Relaxed structures: P63/mmc Zn(0001) on F-43m GaP(111)B

9 cells of Zn(0001) on 4 of GaP(111)B, with [2-1-10] along [10-1]; the film is strained by −2.5% and −2.5% in the plane and +5.5% along its normal. The learned potential PET-MAD placed the film on the substrate, for up to three pairs of terminations. DFT then relaxed up to 6 Å on each side of the interface, with the rest of the substrate held and the rest of the film rigid, and the same atoms of each slab alone.

The interface (Ga32P32Zn45), relaxed in r2SCAN+rVV10:
109
Lattice="7.6854 0 0 -3.8427 6.6558 0 0 0 50.4" pbc="T T F"
Ga 1.921 1.27 7.54
Ga 0.139 4.359 7.537
Ga 3.709 4.362 7.537
P -0.211 2.099 7.64
P 4.053 2.099 7.639
P 1.922 5.79 7.641
P -1.918 5.549 7.708
Ga -0.006 2.216 10.031
Ga 3.852 2.216 10.031
Ga 1.924 5.557 10.032
Ga -1.919 5.549 10.119
P 1.923 3.329 10.845
P 3.851 0.005 10.857
P 7.681 0.006 10.857
P 5.765 3.322 10.857
Ga 0 0 13.2
Ga 3.843 0 13.2
Ga -1.921 3.328 13.2
Ga 1.921 3.328 13.2
P 1.921 1.109 13.985
P 5.764 1.109 13.985
P 0 4.437 13.985
P 3.843 4.437 13.985
Ga 1.921 1.109 16.338
Ga 5.764 1.109 16.338
Ga 0 4.437 16.338
Ga 3.843 4.437 16.338
P 0 2.219 17.122
P 3.843 2.219 17.122
P -1.921 5.546 17.122
P 1.921 5.546 17.122
Ga 0 2.219 19.476
Ga 3.843 2.219 19.476
Ga -1.921 5.546 19.476
Ga 1.921 5.546 19.476
P 0 0 20.26
P 3.843 0 20.26
P -1.921 3.328 20.26
P 1.921 3.328 20.26
Ga 0 0 22.613
Ga 3.843 0 22.613
Ga -1.921 3.328 22.613
Ga 1.921 3.328 22.613
P 1.921 1.109 23.398
P 5.764 1.109 23.398
P 0 4.437 23.398
P 3.843 4.437 23.398
Ga -0.005 4.439 25.735
Ga 1.932 1.115 25.757
Ga 5.747 1.118 25.758
Ga 3.842 4.423 25.759
P -0.002 2.225 26.503
P -1.92 5.545 26.512
P 1.914 5.543 26.506
P 3.837 2.219 26.61
Ga -0.023 2.248 28.844
Ga 1.883 5.549 28.849
Ga -1.891 5.528 28.859
Ga 3.853 2.208 29.01
P 7.684 0.001 29.546
P -1.899 3.344 29.733
P 1.887 3.344 29.699
P -0.005 6.623 29.738
Zn 7.62 0.063 31.788
Zn -1.387 3.625 32.011
Ga 1.414 3.614 32.007
Zn 0.003 6.025 32.016
Zn 5.206 1.419 33.015
Zn 2.566 1.424 33.07
Zn 3.882 3.693 33.07
Zn 2.172 5.643 33.345
Zn -2.184 5.681 33.288
Zn 0.027 1.968 33.366
Zn -3.809 6.621 35.278
Zn 3.872 2.184 35.413
Zn 0.031 4.399 35.505
Zn -1.268 2.196 35.592
Zn 1.327 2.195 35.614
Zn -2.524 4.395 35.565
Zn 2.589 4.386 35.606
Zn -1.239 6.617 35.564
Zn 1.291 6.626 35.578
Zn 0.027 1.448 37.913
Zn 2.589 1.448 37.913
Zn 5.151 1.448 37.913
Zn -1.254 3.667 37.913
Zn 1.308 3.667 37.913
Zn 3.87 3.667 37.913
Zn -2.534 5.885 37.913
Zn 0.027 5.885 37.913
Zn 2.589 5.885 37.913
Zn 1.295 2.185 40.35
Zn 3.856 2.185 40.35
Zn 6.418 2.185 40.35
Zn 0.014 4.404 40.35
Zn 2.575 4.404 40.35
Zn 5.137 4.404 40.35
Zn -1.267 6.622 40.35
Zn 1.295 6.622 40.35
Zn 3.856 6.622 40.35
Zn 0.011 1.44 42.838
Zn 2.572 1.44 42.838
Zn 5.134 1.44 42.838
Zn -1.27 3.658 42.838
Zn 1.292 3.658 42.838
Zn 3.853 3.658 42.838
Zn -2.551 5.877 42.838
Zn 0.011 5.877 42.838
Zn 2.572 5.877 42.838

The strained slab of P63/mmc Zn(0001) alone (Zn45), relaxed in r2SCAN+rVV10:
45
Lattice="7.6854 0 0 -3.8427 6.6558 0 0 0 23.04" pbc="T T F"
Zn 0.008 1.444 6.649
Zn 2.569 1.444 6.649
Zn 5.131 1.444 6.649
Zn -1.273 3.663 6.649
Zn 1.288 3.663 6.649
Zn 3.85 3.663 6.649
Zn -2.554 5.881 6.649
Zn 0.008 5.881 6.649
Zn 2.569 5.881 6.649
Zn -1.257 2.181 9.129
Zn 1.304 2.181 9.129
Zn 3.866 2.181 9.129
Zn -2.538 4.399 9.129
Zn 0.023 4.399 9.129
Zn 2.585 4.399 9.129
Zn -3.819 6.618 9.129
Zn -1.257 6.618 9.129
Zn 1.304 6.618 9.129
Zn 0.023 1.448 11.509
Zn 2.585 1.448 11.509
Zn 5.147 1.448 11.509
Zn -1.258 3.667 11.509
Zn 1.304 3.667 11.509
Zn 3.866 3.667 11.509
Zn -2.539 5.885 11.509
Zn 0.023 5.885 11.509
Zn 2.585 5.885 11.509
Zn 1.29 2.185 13.946
Zn 3.852 2.185 13.946
Zn 6.414 2.185 13.946
Zn 0.01 4.404 13.946
Zn 2.571 4.404 13.946
Zn 5.133 4.404 13.946
Zn -1.271 6.622 13.946
Zn 1.29 6.622 13.946
Zn 3.852 6.622 13.946
Zn 0.006 1.44 16.434
Zn 2.568 1.44 16.434
Zn 5.13 1.44 16.434
Zn -1.274 3.658 16.434
Zn 1.287 3.658 16.434
Zn 3.849 3.658 16.434
Zn -2.555 5.877 16.434
Zn 0.006 5.877 16.434
Zn 2.568 5.877 16.434

The interface (Ga32P32Zn45), relaxed in r2SCAN+rVV10:
109
Lattice="7.6854 0 0 -3.8427 6.6558 0 0 0 50.4" pbc="T T F"
P 3.844 4.443 6.783
Ga 3.846 2.469 8.298
Ga -2.137 5.426 8.305
Ga 2.137 5.429 8.303
P 3.84 0.002 8.769
Ga 0.003 2.227 9.098
P 1.94 3.34 9.392
P 5.75 3.339 9.395
P 3.843 6.647 9.392
Ga 3.841 0.005 11.317
Ga -0.001 0.017 11.728
Ga -1.903 3.321 11.73
Ga 1.908 3.322 11.729
P 1.972 1.081 12.388
P 5.71 1.078 12.388
P 3.844 4.438 12.433
P 0.001 4.501 12.387
Ga 1.921 1.109 14.753
Ga 5.764 1.109 14.753
Ga 0 4.437 14.753
Ga 3.843 4.437 14.753
P 0 2.219 15.538
P 3.843 2.219 15.538
P -1.921 5.546 15.538
P 1.921 5.546 15.538
Ga 0 2.219 17.891
Ga 3.843 2.219 17.891
Ga -1.921 5.546 17.891
Ga 1.921 5.546 17.891
P 0 0 18.675
P 3.843 0 18.675
P -1.921 3.328 18.675
P 1.921 3.328 18.675
Ga 0 0 21.028
Ga 3.843 0 21.028
Ga -1.921 3.328 21.028
Ga 1.921 3.328 21.028
P 1.921 1.109 21.813
P 5.764 1.109 21.813
P 0 4.437 21.813
P 3.843 4.437 21.813
Ga 1.921 1.109 24.166
Ga 5.764 1.109 24.166
Ga 0 4.437 24.166
Ga 3.843 4.437 24.166
P 0 2.219 24.95
P 3.843 2.219 24.95
P -1.921 5.546 24.95
P 1.921 5.546 24.95
Ga -0.004 2.215 27.284
Ga 3.843 2.207 27.347
Ga -1.914 5.535 27.292
Ga 1.911 5.538 27.291
P 3.841 6.648 28.017
P -1.898 3.33 28.102
P 1.894 3.33 28.094
P -0.002 6.62 28.125
Ga 3.837 6.637 30.342
Ga -1.854 3.345 30.47
Ga 1.858 3.34 30.453
Ga -0.002 6.559 30.505
P 3.836 4.44 31.144
P 1.89 1.085 31.171
P 5.787 1.084 31.18
Zn -0.009 4.408 32.156
Zn -2.534 4.396 33.317
Zn 2.531 4.4 33.316
Zn -1.28 6.564 33.349
Zn 1.275 6.555 33.342
Zn -1.271 2.22 33.351
Zn 1.27 2.213 33.354
Zn 3.843 2.221 34.043
Zn 3.836 6.591 34.116
Zn 3.844 0.092 35.753
Zn 0.001 2.27 35.802
Zn 3.844 4.504 35.859
Zn 1.317 0.072 36.445
Zn 2.529 2.315 36.41
Zn 5.157 2.321 36.404
Zn -1.261 4.52 36.38
Zn 1.261 4.518 36.381
Zn 6.371 0.069 36.455
Zn 1.288 1.577 38.786
Zn 3.85 1.577 38.786
Zn 6.412 1.577 38.786
Zn 0.007 3.796 38.786
Zn 2.569 3.796 38.786
Zn 5.131 3.796 38.786
Zn -1.274 6.015 38.786
Zn 1.288 6.015 38.786
Zn 3.85 6.015 38.786
Zn 1.274 0.096 41.223
Zn 3.836 0.096 41.223
Zn 6.398 0.096 41.223
Zn -0.007 2.314 41.223
Zn 2.555 2.314 41.223
Zn 5.117 2.314 41.223
Zn -1.288 4.533 41.223
Zn 1.274 4.533 41.223
Zn 3.836 4.533 41.223
Zn 1.271 1.569 43.711
Zn 3.833 1.569 43.711
Zn 6.395 1.569 43.711
Zn -0.01 3.788 43.711
Zn 2.552 3.788 43.711
Zn 5.114 3.788 43.711
Zn -1.291 6.006 43.711
Zn 1.271 6.006 43.711
Zn 3.833 6.006 43.711
